Relaxed structures from a DFT study of a regular O atom near the interface of amorphous SiO2 on amorphous InGaZnO4 (model 2)

They can include metastable forms and reference structures, such as a clean host or a free molecule. Learned potentials proposed many of the starting structures, and made any amorphous part.

A reaction's end (Ga20HIn20O150Si35Zn20, charge +1), relaxed in r2SCAN:
246
Lattice="11 0 0 0 11 0 0 0 26.7144" pbc="T T T"
Zn 9.027 1.011 0.132
In 8.577 6.014 0.122
In 0.031 8.988 0.054
O 3.523 9.043 0.155
O 7.346 3.802 0.333
H 8.179 3.299 0.498
Zn 10.725 3.464 0.624
O 6.716 6.883 0.745
O 6.78 9.456 0.925
Zn 5.859 0.133 0.958
O 9.757 10.472 0.998
Ga 2.533 10.505 1.116
Zn 2.68 7.546 1.245
O 9.719 7.705 1.249
O 9.311 2.402 1.595
Zn 2.317 2.544 1.732
O 3.984 6.228 1.689
O 4.214 0.046 1.808
O 1.426 9.152 1.815
O 0.95 4.043 2.044
O 1.6 0.836 2.145
O 9.023 5.275 2.116
In 8.481 9.211 2.27
Zn 10.524 0.729 2.421
Zn 10.729 6.485 2.372
In 5.737 6.659 2.601
In 7.948 3.397 2.849
O 3.515 3.324 2.947
O 1.51 6.814 2.929
In 2.881 5.253 3.212
O 6.567 1.977 3.395
O 7.485 7.647 3.457
Ga 4.548 10.257 3.478
O 8.91 10.828 3.521
Ga 1.618 8.573 3.65
O 6.77 5.069 3.683
O 3.522 8.748 3.708
Ga 8.497 6.017 3.85
O 6.347 10.168 3.776
In 0.151 3.638 3.92
Zn 4.77 2.384 4.037
O 0.103 1.632 4.168
Zn 1.881 0.82 4.275
O 4.456 6.269 4.414
O 10.1 6.724 4.402
O 3.838 0.617 4.508
Ga 7.322 0.641 4.484
O 9.203 4.069 4.463
O 0.895 10.009 4.611
Zn 10.052 0.083 5.147
O 1.582 4.684 5.111
Zn 6.878 8.678 5.143
Ga 5.718 5.151 5.367
Ga 3.709 7.716 5.464
O 1.784 7.779 5.543
O 8.626 1.37 5.649
O 4.55 3.652 5.591
O 5.022 9.005 5.975
O 6.649 6.741 6.123
O 8.329 9.574 6.083
O 6.183 0.95 6.238
O 2.294 1.828 6.226
Ga 2.769 3.628 6.173
In 0.224 6.361 6.172
O 7.03 4.221 6.419
In 4.313 0.05 6.523
In 9.041 3.259 6.485
Ga 1.077 9.493 6.465
O 10.971 10.986 6.915
O 3.984 6.643 7.015
O 9.536 5.332 7.101
Zn 7.881 0.401 7.315
Zn 6.159 2.678 7.289
Ga 7.732 5.806 7.329
O 2.68 9.889 7.26
Ga 0.877 1.49 7.422
O 10.906 3.05 7.446
O 10.862 8.323 7.436
Zn 5.558 7.737 7.51
Ga 9.038 8.844 7.588
O 2.796 4.114 7.931
O 8.042 2.271 8.155
O 1.068 6.096 8.196
Ga 2.975 5.971 8.376
O 8.187 7.41 8.36
O 4.418 0.628 8.58
Zn 0.118 4.463 8.787
O 8.369 10.131 8.785
Zn 3.347 2.495 8.878
O 5.402 3.063 9.012
O 1.674 1.421 9.079
O 7.199 5.236 9.065
O 5.408 8.754 9.051
Ga 0.661 7.823 9.235
In 3.525 9.725 9.181
O 2.576 7.747 9.533
Ga 8.602 2.695 9.842
O 4.189 5.773 9.802
Ga 8.718 6.167 9.818
Ga 5.662 4.647 9.924
O 0.503 9.582 10.023
Zn 9.817 10.566 10.043
O 9.97 1.501 10.153
O 9.491 4.379 10.168
O 10.322 7.075 10.229
In 7.013 8.934 10.322
In 5.274 1.341 10.443
Ga 0.702 1.973 10.518
O 3.675 2.629 10.849
O 1.037 3.817 10.78
O 7.351 2.143 11.114
Ga 3.713 7.083 11.133
O 3.488 10.6 11.063
O 7.879 7.11 11.18
O 6.086 10.622 11.318
O 8.716 9.732 11.53
Ga 2.732 3.917 11.648
In 1.564 10.111 11.741
O 5.908 4.735 11.752
Zn 10.562 4.655 11.93
O 5.314 7.873 11.865
O 0.915 1.103 12.101
O 2.992 5.68 12.224
In 9.657 7.941 12.253
O 2.711 8.264 12.265
In 7.612 0.382 12.473
Zn 6.928 3.386 12.681
O 10.785 6.295 12.835
In 6.694 6.406 12.78
In 4.392 9.647 12.769
Zn 1.475 7.03 13.155
O 0.302 9.065 13.287
O 2.572 3.416 13.414
O 6.174 1.842 13.494
O 8.092 4.737 13.519
O 10.346 3.463 13.61
O 9.004 0.743 13.843
O 8.17 7.579 13.832
O 2.445 10.482 13.796
In 0.95 2.092 13.903
O 5.625 10.479 14.188
In 3.472 5.057 14.261
O 5.282 6.204 14.407
Si 1.136 9.847 14.479
Si 9.178 4.102 14.576
Si 5.617 0.993 14.771
O 0.174 0.066 14.999
O 2.171 6.489 15.049
Si 9.529 10.998 15.145
O 4.158 1.524 15.249
O 8.949 9.518 15.324
O 8.296 3.038 15.428
Si 8.171 8.116 15.359
O 4.026 8.223 15.599
O 1.645 2.466 15.743
O 9.852 5.027 15.746
Si 5.302 7.224 15.705
O 1.431 8.897 15.743
O 6.604 8.136 15.799
Si 2.519 7.747 16.029
O 6.608 1.156 16.057
Si 3.167 2.404 16.157
O 3.877 3.979 16.163
O 9.202 0.807 16.497
Si 7.992 1.873 16.502
O 8.896 7.262 16.504
O 5.098 6.214 16.954
Si 9.391 5.844 17.073
Si 4.647 4.742 17.436
O 2.539 7.467 17.604
O 3.174 1.949 17.695
O 5.903 3.877 17.879
O 8.198 5.094 17.87
O 7.987 2.447 18.011
O 10.539 6.138 18.173
O 0.742 0.798 18.415
Si 7.395 3.855 18.515
O 3.633 4.846 18.662
Si 2.021 1.772 18.808
Si 2.549 7.917 19.158
O 1.413 3.191 19.284
O 9.839 9.785 19.253
O 2.955 9.463 19.372
Si 10.839 0.055 19.555
Si 10.845 6.547 19.718
O 1.1 7.555 19.746
O 2.877 1.065 19.997
O 3.612 7.068 20.01
O 7.382 3.922 20.128
Si 3.802 5.482 20.152
O 9.921 1.14 20.361
O 9.673 7.424 20.44
O 0.15 5.165 20.53
Si 2.535 10.567 20.492
Si 9.279 8.99 20.599
O 0.939 10.485 20.613
Si 1.282 4.005 20.677
O 5.283 5.33 20.712
O 7.689 9.05 20.972
O 2.685 4.742 21.051
Si 6.469 4.466 21.355
Si 9.392 0.588 21.799
O 0.999 2.884 21.812
O 9.811 9.974 21.84
O 7.768 0.543 21.912
O 3.17 10.342 21.935
O 5.751 3.236 22.127
Si 7.239 10.014 22.228
O 5.652 9.864 22.338
O 7.297 5.395 22.357
O 10.046 1.507 22.955
Si 4.356 10.563 22.98
Si 0.47 2.254 23.189
O 4.737 1.1 23.271
O 9.624 4.965 23.428
O 8.787 7.38 23.385
Si 5.208 2.61 23.487
Si 8.258 5.846 23.572
O 7.844 9.732 23.721
O 1.395 1.197 24.026
O 3.904 3.366 24.141
O 0.475 3.45 24.268
O 0.943 5.988 24.287
Si 8.86 8.655 24.379
O 3.876 9.916 24.374
Si 10.787 4.871 24.517
O 6.41 2.75 24.592
O 3.208 7.348 24.806
O 10.303 9.139 24.851
O 7.632 5.635 25.021
Si 2.059 6.364 25.394
Si 3.986 8.661 25.372
O 5.568 8.314 25.453
Si 1.227 1.24 25.65
Si 3.455 3.518 25.683
O 8.146 8.198 25.807
O 2.764 4.953 25.923
O 10.267 4.895 26.079
O 10.801 1.78 26.215
Si 6.335 2.777 26.198
O 2.398 2.348 26.252
O 1.55 10.78 26.257
O 4.803 3.19 26.596
O 1.31 7.132 26.606
Si 6.71 8.235 26.555
O 6.94 1.335 26.71

A reaction's end (Ga20HIn20O150Si35Zn20, charge +1), relaxed in r2SCAN:
246
Lattice="11 0 0 0 11 0 0 0 26.7144" pbc="T T T"
In 0.024 8.952 0.049
Zn 9.057 0.977 0.09
O 7.007 1.398 0.057
In 8.422 5.806 0.111
O 3.548 8.993 0.159
Zn 10.896 3.489 0.51
O 7.27 3.903 0.508
H 8.65 3.052 0.796
O 6.707 6.909 0.767
O 6.831 9.488 0.891
Zn 5.911 0.172 0.95
O 9.805 10.498 1.005
Ga 2.591 10.459 1.086
Zn 2.659 7.51 1.234
O 9.724 7.773 1.297
O 9.258 2.571 1.427
Zn 2.386 2.5 1.746
O 3.964 6.205 1.694
O 4.263 0.024 1.783
O 1.436 9.145 1.802
O 0.993 3.991 2.021
O 9.016 5.33 2.138
O 1.695 0.783 2.152
In 8.477 9.209 2.277
Zn 10.718 0.482 2.443
Zn 10.686 6.539 2.392
In 5.697 6.698 2.611
In 7.797 3.503 2.753
O 1.487 6.805 2.929
O 3.531 3.315 2.982
In 2.853 5.234 3.211
O 6.568 1.991 3.388
O 7.452 7.665 3.473
Ga 4.562 10.269 3.468
O 8.93 10.824 3.509
Ga 1.633 8.57 3.635
O 6.723 5.116 3.701
O 3.536 8.753 3.7
O 6.36 10.187 3.779
In 0.086 3.629 3.857
Ga 8.466 6.039 3.867
O 0.097 1.612 4.074
Zn 4.783 2.382 4.081
Zn 1.899 0.846 4.316
O 9.142 4.044 4.41
O 4.416 6.271 4.422
O 10.066 6.737 4.429
O 3.856 0.614 4.52
Ga 7.346 0.661 4.461
O 0.9 10.016 4.585
Zn 10.052 0.094 5.139
O 1.528 4.667 5.083
Zn 6.875 8.694 5.149
Ga 5.679 5.169 5.387
Ga 3.699 7.721 5.468
O 1.776 7.785 5.533
O 8.633 1.368 5.647
O 4.524 3.661 5.614
O 5.022 9.001 5.976
O 6.628 6.747 6.135
O 8.326 9.583 6.087
O 6.186 0.966 6.234
O 2.245 1.837 6.19
Ga 2.728 3.634 6.155
In 0.212 6.357 6.165
O 7.008 4.229 6.417
Ga 1.074 9.493 6.449
In 4.341 0.029 6.527
In 9.016 3.27 6.455
O 10.97 10.986 6.896
O 3.97 6.645 7.019
O 9.518 5.329 7.086
O 2.678 9.889 7.246
Zn 7.879 0.407 7.311
Zn 6.146 2.685 7.292
Ga 7.718 5.808 7.33
Ga 0.854 1.497 7.418
O 10.877 3.049 7.436
O 10.859 8.329 7.432
Zn 5.546 7.736 7.519
Ga 9.035 8.848 7.587
O 2.764 4.112 7.917
O 8.031 2.28 8.144
O 1.05 6.098 8.19
Ga 2.956 5.966 8.373
O 8.185 7.411 8.358
O 4.405 0.633 8.574
Zn 0.092 4.465 8.772
O 8.362 10.135 8.784
Zn 3.336 2.504 8.871
O 5.385 3.07 9.012
O 5.394 8.766 9.048
O 1.663 1.428 9.067
O 7.182 5.246 9.067
Ga 0.648 7.829 9.232
In 3.505 9.731 9.178
O 2.562 7.749 9.529
Ga 8.594 2.699 9.832
O 4.165 5.766 9.803
Ga 8.707 6.173 9.819
Ga 5.648 4.652 9.925
O 0.496 9.591 10.019
Zn 9.807 10.571 10.046
O 9.964 1.507 10.141
O 9.481 4.385 10.159
O 10.312 7.082 10.229
In 7.004 8.939 10.318
In 5.26 1.346 10.44
Ga 0.696 1.979 10.512
O 3.656 2.63 10.845
O 1.028 3.821 10.779
O 7.343 2.148 11.106
Ga 3.696 7.086 11.131
O 3.474 10.605 11.058
O 7.868 7.116 11.18
O 6.074 10.626 11.31
O 8.707 9.735 11.528
Ga 2.722 3.924 11.648
In 1.552 10.115 11.742
O 5.896 4.739 11.751
Zn 10.558 4.662 11.924
O 5.301 7.875 11.857
O 0.903 1.107 12.096
O 2.978 5.688 12.227
In 9.646 7.944 12.255
O 2.698 8.269 12.264
In 7.598 0.386 12.468
Zn 6.924 3.391 12.675
O 10.777 6.3 12.836
In 6.681 6.411 12.779
In 4.381 9.649 12.762
Zn 1.462 7.043 13.168
O 0.296 9.064 13.292
O 2.563 3.424 13.413
O 6.165 1.848 13.484
O 8.082 4.742 13.519
O 10.336 3.467 13.604
O 8.991 0.736 13.839
O 8.159 7.58 13.831
O 2.437 10.486 13.794
In 0.94 2.098 13.898
O 5.62 10.483 14.175
In 3.455 5.068 14.264
O 5.268 6.217 14.404
Si 1.13 9.853 14.482
Si 9.17 4.106 14.574
Si 5.608 0.997 14.759
O 0.166 0.073 14.992
O 2.163 6.503 15.068
Si 9.521 10.994 15.14
O 4.146 1.525 15.234
O 8.954 9.508 15.325
O 8.291 3.038 15.424
Si 8.162 8.114 15.36
O 4.019 8.237 15.602
O 1.637 2.474 15.736
O 9.849 5.027 15.744
Si 5.291 7.235 15.704
O 6.595 8.145 15.797
O 1.425 8.911 15.751
O 6.598 1.158 16.046
Si 2.515 7.764 16.047
Si 3.161 2.407 16.145
O 3.876 3.979 16.154
O 9.191 0.801 16.491
Si 7.984 1.87 16.493
O 8.873 7.251 16.506
O 5.082 6.221 16.95
Si 9.394 5.843 17.076
Si 4.645 4.744 17.428
O 2.545 7.508 17.625
O 3.17 1.947 17.68
O 5.912 3.89 17.863
O 8.223 5.081 17.893
O 7.977 2.435 18.004
O 10.553 6.16 18.16
O 0.75 0.778 18.42
Si 7.397 3.845 18.515
O 3.628 4.831 18.654
Si 2.022 1.766 18.798
Si 2.567 7.917 19.192
O 1.399 3.179 19.273
O 9.867 9.771 19.269
O 2.982 9.454 19.45
Si 10.857 0.047 19.574
Si 10.851 6.542 19.715
O 1.118 7.535 19.773
O 2.894 1.076 19.983
O 3.637 7.044 20.013
O 7.372 3.886 20.126
Si 3.794 5.454 20.151
O 9.927 1.128 20.373
O 9.68 7.414 20.44
O 0.128 5.146 20.513
Si 2.559 10.596 20.53
Si 9.29 8.979 20.609
O 0.961 10.505 20.645
Si 1.262 3.991 20.666
O 5.258 5.254 20.729
O 2.659 4.734 21.04
O 7.698 9.042 20.977
Si 6.482 4.44 21.363
Si 9.401 0.573 21.811
O 0.985 2.874 21.806
O 7.778 0.53 21.925
O 9.822 9.96 21.851
O 3.196 10.457 21.981
O 5.838 3.219 22.206
Si 7.244 10.002 22.235
O 7.323 5.436 22.289
O 5.655 9.86 22.337
O 10.055 1.487 22.971
Si 4.398 10.589 23.026
Si 0.474 2.247 23.191
O 4.864 1.086 23.402
O 9.621 4.96 23.402
O 8.822 7.375 23.38
Si 8.26 5.851 23.534
Si 5.298 2.62 23.584
O 7.842 9.711 23.729
O 1.418 1.198 24.02
O 3.951 3.357 24.174
O 0.466 3.445 24.267
O 0.957 5.976 24.267
Si 8.873 8.643 24.384
O 3.886 9.89 24.385
Si 10.783 4.876 24.492
O 6.467 2.835 24.705
O 3.24 7.313 24.808
O 10.304 9.171 24.852
O 7.579 5.615 24.953
Si 2.072 6.341 25.381
O 5.602 8.31 25.449
Si 4.016 8.629 25.371
Si 1.261 1.212 25.643
Si 3.479 3.498 25.709
O 8.177 8.152 25.803
O 2.753 4.926 25.928
O 10.248 4.903 26.051
O 10.838 1.76 26.217
O 1.584 10.754 26.247
O 2.405 2.33 26.258
Si 6.384 2.877 26.323
O 1.31 7.114 26.583
Si 6.75 8.241 26.55
O 4.786 3.149 26.654

A reaction's end (Ga20HIn20O150Si35Zn20, charge +1), relaxed in HSE06:
246
Lattice="11 0 0 0 11 0 0 0 26.7144" pbc="T T T"
In 0.034 8.977 0.049
Zn 9.022 0.999 0.114
In 8.566 5.991 0.115
O 3.522 9.048 0.127
O 7.344 3.779 0.302
H 8.144 3.249 0.534
Zn 10.691 3.467 0.622
O 6.726 6.873 0.742
Zn 5.839 0.093 0.905
O 6.794 9.437 0.918
O 9.765 10.465 0.986
Ga 2.53 10.513 1.111
Zn 2.697 7.551 1.229
O 9.727 7.703 1.245
O 9.262 2.404 1.563
Zn 2.296 2.571 1.733
O 4.003 6.246 1.715
O 4.218 0.02 1.804
O 1.438 9.151 1.805
O 1.615 0.843 2.142
O 0.908 4.038 2.051
O 9.011 5.273 2.106
In 8.496 9.205 2.253
Zn 10.533 0.718 2.408
Zn 10.747 6.474 2.357
In 5.761 6.651 2.602
In 7.965 3.395 2.87
O 1.526 6.819 2.926
O 3.484 3.344 2.969
In 2.906 5.281 3.235
O 6.578 2.003 3.426
O 7.493 7.651 3.447
Ga 4.549 10.27 3.485
O 8.908 10.809 3.508
Ga 1.637 8.578 3.645
O 6.789 5.078 3.689
O 3.529 8.761 3.725
Ga 8.508 6.027 3.828
O 6.341 10.176 3.793
In 0.176 3.633 3.942
Zn 4.763 2.397 4.039
O 0.098 1.631 4.142
Zn 1.881 0.822 4.284
O 4.475 6.282 4.422
O 10.11 6.706 4.394
O 3.847 0.62 4.527
Ga 7.325 0.639 4.477
O 9.226 4.057 4.453
O 0.908 10.005 4.608
Zn 10.057 0.081 5.138
O 1.588 4.698 5.109
Zn 6.888 8.683 5.144
Ga 5.738 5.159 5.369
Ga 3.718 7.725 5.472
O 1.792 7.787 5.54
O 8.623 1.359 5.639
O 4.559 3.678 5.585
O 5.035 9.003 5.987
O 6.654 6.73 6.137
O 8.339 9.57 6.092
O 2.276 1.865 6.206
Ga 2.783 3.649 6.171
In 0.235 6.385 6.158
O 6.186 0.949 6.258
O 7.05 4.219 6.42
In 4.34 0.035 6.535
In 9.028 3.244 6.461
Ga 1.094 9.506 6.465
O 10.998 0 6.898
O 3.97 6.668 7.028
O 9.555 5.326 7.092
Zn 7.885 0.394 7.314
Zn 6.173 2.682 7.303
Ga 7.748 5.799 7.331
O 2.697 9.896 7.266
Ga 0.881 1.512 7.415
O 10.881 3.046 7.412
O 10.875 8.34 7.436
Zn 5.557 7.731 7.522
Ga 9.048 8.843 7.592
O 2.82 4.134 7.922
O 8.053 2.272 8.155
O 1.059 6.106 8.181
O 8.209 7.399 8.342
Ga 2.964 5.981 8.384
O 4.411 0.631 8.588
Zn 10.987 4.524 8.686
O 8.375 10.122 8.788
Zn 3.334 2.523 8.9
O 5.409 3.075 9.022
O 1.655 1.468 9.078
O 7.184 5.263 9.065
O 5.42 8.766 9.058
Ga 0.653 7.834 9.242
In 3.538 9.719 9.186
O 2.562 7.75 9.538
Ga 8.603 2.697 9.845
O 4.18 5.786 9.811
Ga 8.695 6.193 9.828
Ga 5.654 4.664 9.929
O 0.49 9.585 10.045
O 9.482 4.393 10.145
Zn 9.807 10.572 10.059
O 9.966 1.509 10.173
O 10.303 7.093 10.225
In 7.002 8.963 10.336
In 5.282 1.359 10.425
Ga 0.694 1.986 10.535
O 3.701 2.647 10.864
O 1.039 3.8 10.859
O 7.352 2.152 11.118
O 3.469 10.572 11.063
Ga 3.696 7.077 11.153
O 7.858 7.138 11.185
O 6.079 10.651 11.307
O 8.693 9.74 11.539
Ga 2.731 3.9 11.687
O 5.931 4.757 11.749
In 1.554 10.109 11.75
Zn 10.568 4.661 11.936
O 5.291 7.88 11.883
O 0.922 1.103 12.114
O 2.999 5.668 12.246
In 9.636 7.954 12.258
O 2.692 8.257 12.271
In 7.594 0.397 12.475
Zn 6.917 3.395 12.691
O 10.764 6.315 12.818
In 6.679 6.422 12.786
In 4.367 9.646 12.767
Zn 1.453 7.037 13.174
O 0.291 9.063 13.29
O 6.179 1.841 13.506
O 2.592 3.416 13.454
O 10.339 3.453 13.623
O 8.081 4.725 13.556
O 8.152 7.581 13.837
O 2.429 10.471 13.797
O 8.961 0.692 13.87
In 0.953 2.104 13.906
O 5.591 10.484 14.174
In 3.466 5.069 14.282
O 5.274 6.208 14.418
Si 1.121 9.845 14.482
Si 9.173 4.082 14.594
Si 5.61 0.988 14.771
O 0.156 0.056 15.001
O 2.166 6.496 15.054
Si 9.516 10.966 15.165
O 4.162 1.534 15.257
Si 8.159 8.095 15.37
O 8.97 9.475 15.358
O 8.31 3.01 15.451
O 4.021 8.218 15.614
O 1.646 2.443 15.746
Si 5.295 7.223 15.716
O 1.427 8.897 15.743
O 9.859 5.002 15.76
O 6.594 8.137 15.806
Si 2.513 7.751 16.035
O 6.603 1.132 16.056
Si 3.166 2.404 16.161
O 3.864 3.983 16.175
O 9.185 0.77 16.516
Si 7.984 1.843 16.512
O 8.855 7.212 16.506
O 5.093 6.21 16.959
Si 9.392 5.817 17.082
Si 4.65 4.738 17.441
O 2.529 7.462 17.605
O 3.177 1.952 17.698
O 5.914 3.877 17.859
O 8.229 5.05 17.896
O 7.962 2.41 18.022
O 10.541 6.146 18.168
O 0.754 0.801 18.419
Si 7.392 3.827 18.518
O 3.656 4.839 18.679
Si 2.032 1.77 18.814
Si 2.551 7.912 19.155
O 9.853 9.789 19.242
O 1.429 3.185 19.3
O 2.955 9.458 19.358
Si 10.852 0.055 19.552
Si 10.849 6.547 19.711
O 1.108 7.545 19.747
O 2.891 1.054 19.992
O 3.62 7.071 20.003
O 7.356 3.905 20.127
Si 3.807 5.489 20.161
O 9.934 1.139 20.353
O 9.684 7.431 20.428
O 0.15 5.163 20.517
Si 2.545 10.557 20.481
Si 9.29 8.995 20.583
O 0.951 10.483 20.608
Si 1.285 4.013 20.68
O 5.28 5.344 20.738
O 7.702 9.056 20.952
O 2.681 4.759 21.053
Si 6.461 4.459 21.357
Si 9.402 0.588 21.786
O 1 2.904 21.823
O 9.818 9.977 21.823
O 7.782 0.542 21.9
O 3.188 10.318 21.915
O 5.738 3.23 22.119
Si 7.26 10.013 22.212
O 5.674 9.867 22.323
O 7.302 5.374 22.357
O 10.052 1.506 22.941
Si 4.371 10.552 22.957
O 4.729 1.091 23.249
Si 0.465 2.263 23.189
O 9.626 4.975 23.429
O 8.775 7.375 23.374
Si 5.197 2.598 23.473
Si 8.256 5.842 23.568
O 7.864 9.73 23.704
O 1.389 1.21 24.028
O 3.896 3.352 24.127
O 0.452 3.447 24.276
O 0.951 5.979 24.28
Si 8.862 8.643 24.37
O 3.901 9.902 24.351
Si 10.786 4.878 24.517
O 6.398 2.734 24.574
O 3.214 7.347 24.781
O 10.303 9.111 24.854
O 7.632 5.636 25.015
Si 2.071 6.364 25.375
Si 3.991 8.654 25.354
O 5.568 8.299 25.459
Si 1.227 1.255 25.65
Si 3.457 3.518 25.667
O 8.144 8.19 25.793
O 2.786 4.962 25.902
O 10.268 4.914 26.076
O 10.803 1.781 26.221
O 2.391 2.367 26.247
Si 6.329 2.764 26.177
O 1.557 10.798 26.253
Si 6.717 8.219 26.548
O 4.8 3.182 26.575
O 1.331 7.134 26.587
O 6.918 1.319 26.685

A reaction's end (Ga20HIn20O150Si35Zn20, charge +1), relaxed in HSE06:
246
Lattice="11 0 0 0 11 0 0 0 26.7144" pbc="T T T"
O 6.979 1.366 0.029
Zn 9.055 0.97 0.065
In 8.353 5.72 0.063
In 0.03 8.957 0.064
O 3.551 9.008 0.132
Zn 10.837 3.498 0.514
O 7.247 3.862 0.472
H 8.562 3.022 0.786
O 6.712 6.88 0.757
Zn 5.899 0.112 0.905
O 6.855 9.453 0.889
O 9.816 10.515 1
Ga 2.598 10.476 1.081
Zn 2.679 7.524 1.219
O 9.204 2.567 1.398
O 9.772 7.83 1.356
Zn 2.353 2.54 1.741
O 3.984 6.231 1.721
O 4.273 -0.001 1.786
O 1.466 9.154 1.798
O 0.938 3.991 2.022
O 8.988 5.338 2.1
O 1.716 0.8 2.152
In 8.5 9.22 2.279
Zn 10.738 0.489 2.434
Zn 10.706 6.522 2.371
In 5.722 6.695 2.613
In 7.826 3.501 2.779
O 1.507 6.813 2.928
O 3.494 3.342 2.996
In 2.883 5.271 3.238
O 6.579 2.022 3.419
O 7.453 7.675 3.465
Ga 4.564 10.282 3.482
O 8.926 10.824 3.508
Ga 1.652 8.578 3.632
O 6.746 5.124 3.7
O 3.544 8.769 3.726
Ga 8.476 6.059 3.826
O 6.357 10.201 3.796
In 0.123 3.624 3.888
O 0.104 1.613 4.065
Zn 4.772 2.401 4.071
Zn 1.907 0.845 4.327
O 9.173 4.032 4.391
O 4.44 6.29 4.431
O 10.076 6.708 4.416
O 3.868 0.622 4.54
Ga 7.348 0.666 4.459
O 0.913 10.014 4.584
Zn 10.059 0.101 5.135
O 1.541 4.685 5.085
Zn 6.883 8.703 5.153
Ga 5.703 5.178 5.386
Ga 3.709 7.736 5.479
O 1.782 7.796 5.532
O 8.63 1.363 5.643
O 4.534 3.692 5.598
O 5.036 9.006 5.992
O 6.633 6.737 6.15
O 8.337 9.58 6.096
O 2.241 1.873 6.182
Ga 2.747 3.657 6.156
In 0.224 6.385 6.151
O 6.191 0.967 6.258
In 9.005 3.26 6.428
O 7.029 4.227 6.415
In 4.364 0.023 6.543
Ga 1.092 9.507 6.452
O 0 0.003 6.882
O 3.955 6.674 7.033
O 9.536 5.323 7.078
Zn 7.886 0.403 7.313
Zn 6.167 2.689 7.31
Ga 7.733 5.802 7.332
O 2.697 9.897 7.254
Ga 0.863 1.521 7.412
O 10.858 3.049 7.393
O 10.871 8.347 7.432
Zn 5.546 7.73 7.532
Ga 9.045 8.847 7.592
O 2.793 4.135 7.91
O 8.047 2.285 8.146
O 1.04 6.108 8.173
O 8.207 7.4 8.34
Ga 2.945 5.981 8.383
O 4.401 0.633 8.588
Zn 10.96 4.527 8.665
O 8.37 10.126 8.788
Zn 3.326 2.534 8.896
O 5.394 3.079 9.024
O 1.645 1.478 9.068
O 7.168 5.272 9.066
O 5.407 8.773 9.059
Ga 0.641 7.84 9.238
In 3.52 9.722 9.184
O 2.549 7.75 9.532
Ga 8.595 2.701 9.837
O 4.16 5.782 9.811
Ga 8.685 6.198 9.829
Ga 5.641 4.667 9.93
O 0.486 9.593 10.038
O 9.473 4.399 10.136
Zn 9.801 10.577 10.061
O 9.961 1.514 10.163
O 10.293 7.101 10.225
In 6.995 8.968 10.333
In 5.265 1.359 10.43
Ga 0.688 1.991 10.531
O 3.684 2.647 10.862
O 1.031 3.802 10.862
O 7.345 2.157 11.111
O 3.46 10.574 11.061
Ga 3.683 7.076 11.152
O 7.847 7.143 11.184
O 6.071 10.652 11.302
O 8.687 9.742 11.538
Ga 2.723 3.904 11.69
O 5.918 4.759 11.749
In 1.544 10.111 11.749
Zn 10.564 4.668 11.93
O 5.279 7.878 11.879
O 0.913 1.103 12.108
O 2.989 5.671 12.25
In 9.626 7.955 12.26
O 2.679 8.258 12.267
In 7.584 0.4 12.469
Zn 6.91 3.397 12.687
O 10.756 6.318 12.819
In 6.668 6.424 12.785
In 4.355 9.642 12.765
Zn 1.441 7.046 13.184
O 0.287 9.061 13.294
O 6.166 1.84 13.493
O 2.584 3.42 13.455
O 10.329 3.456 13.614
O 8.071 4.729 13.551
O 8.142 7.581 13.836
O 2.424 10.47 13.794
O 8.955 0.686 13.861
In 0.941 2.108 13.899
O 5.583 10.483 14.164
In 3.453 5.077 14.284
O 5.265 6.213 14.416
Si 1.118 9.847 14.483
Si 9.164 4.084 14.587
Si 5.598 0.987 14.76
O 0.15 0.059 14.994
O 2.161 6.505 15.069
O 4.149 1.53 15.245
Si 9.511 10.962 15.156
O 8.3 3.005 15.435
Si 8.155 8.092 15.37
O 8.969 9.47 15.352
O 4.018 8.227 15.614
O 1.633 2.442 15.74
Si 5.288 7.226 15.716
O 1.425 8.906 15.748
O 9.85 4.996 15.758
O 6.59 8.135 15.81
O 6.592 1.13 16.042
Si 2.512 7.763 16.047
Si 3.155 2.401 16.149
O 3.856 3.978 16.165
O 9.175 0.766 16.504
Si 7.975 1.837 16.495
O 8.852 7.208 16.504
O 5.076 6.209 16.954
Si 9.388 5.813 17.082
Si 4.639 4.734 17.432
O 2.537 7.494 17.62
O 3.167 1.944 17.684
O 5.907 3.877 17.845
O 8.225 5.044 17.897
O 7.954 2.403 18.004
O 10.54 6.146 18.164
O 0.756 0.777 18.427
Si 7.385 3.816 18.505
O 3.638 4.827 18.665
Si 2.029 1.759 18.805
Si 2.562 7.908 19.181
O 1.412 3.17 19.288
O 9.873 9.772 19.265
O 2.975 9.446 19.424
Si 10.863 0.043 19.575
Si 10.85 6.536 19.711
O 1.117 7.526 19.761
O 2.902 1.06 19.981
O 3.63 7.045 20.009
O 7.347 3.862 20.112
Si 3.794 5.459 20.154
O 9.934 1.121 20.371
O 9.688 7.416 20.436
O 0.135 5.145 20.508
Si 2.563 10.578 20.514
Si 9.3 8.979 20.602
O 0.967 10.496 20.639
Si 1.268 3.994 20.67
O 5.258 5.27 20.733
O 2.661 4.74 21.043
O 7.712 9.04 20.971
Si 6.478 4.441 21.348
Si 9.41 0.569 21.806
O 0.987 2.888 21.816
O 9.83 9.958 21.843
O 7.792 0.52 21.931
O 3.212 10.409 21.956
O 5.83 3.232 22.199
O 7.344 5.436 22.245
Si 7.267 9.992 22.234
O 5.679 9.855 22.332
O 10.06 1.487 22.962
Si 4.409 10.575 22.997
Si 0.469 2.256 23.191
O 4.838 1.086 23.343
O 9.621 4.961 23.393
O 8.828 7.365 23.375
Si 8.258 5.844 23.504
Si 5.278 2.61 23.556
O 7.861 9.694 23.728
O 1.41 1.212 24.023
O 3.938 3.346 24.154
O 0.448 3.45 24.269
O 0.954 5.976 24.268
Si 8.882 8.621 24.388
O 3.918 9.889 24.367
Si 10.775 4.884 24.487
O 6.442 2.795 24.682
O 3.241 7.324 24.786
O 7.546 5.595 24.902
O 10.304 9.147 24.873
Si 2.08 6.351 25.365
Si 4.027 8.63 25.354
O 5.608 8.298 25.458
Si 1.255 1.234 25.643
Si 3.473 3.504 25.687
O 8.185 8.111 25.798
O 2.777 4.944 25.903
O 10.222 4.918 26.037
O 10.832 1.77 26.214
O 2.387 2.362 26.25
O 1.592 10.784 26.249
Si 6.358 2.838 26.296
Si 6.764 8.212 26.547
O 4.771 3.135 26.629
O 1.329 7.122 26.572
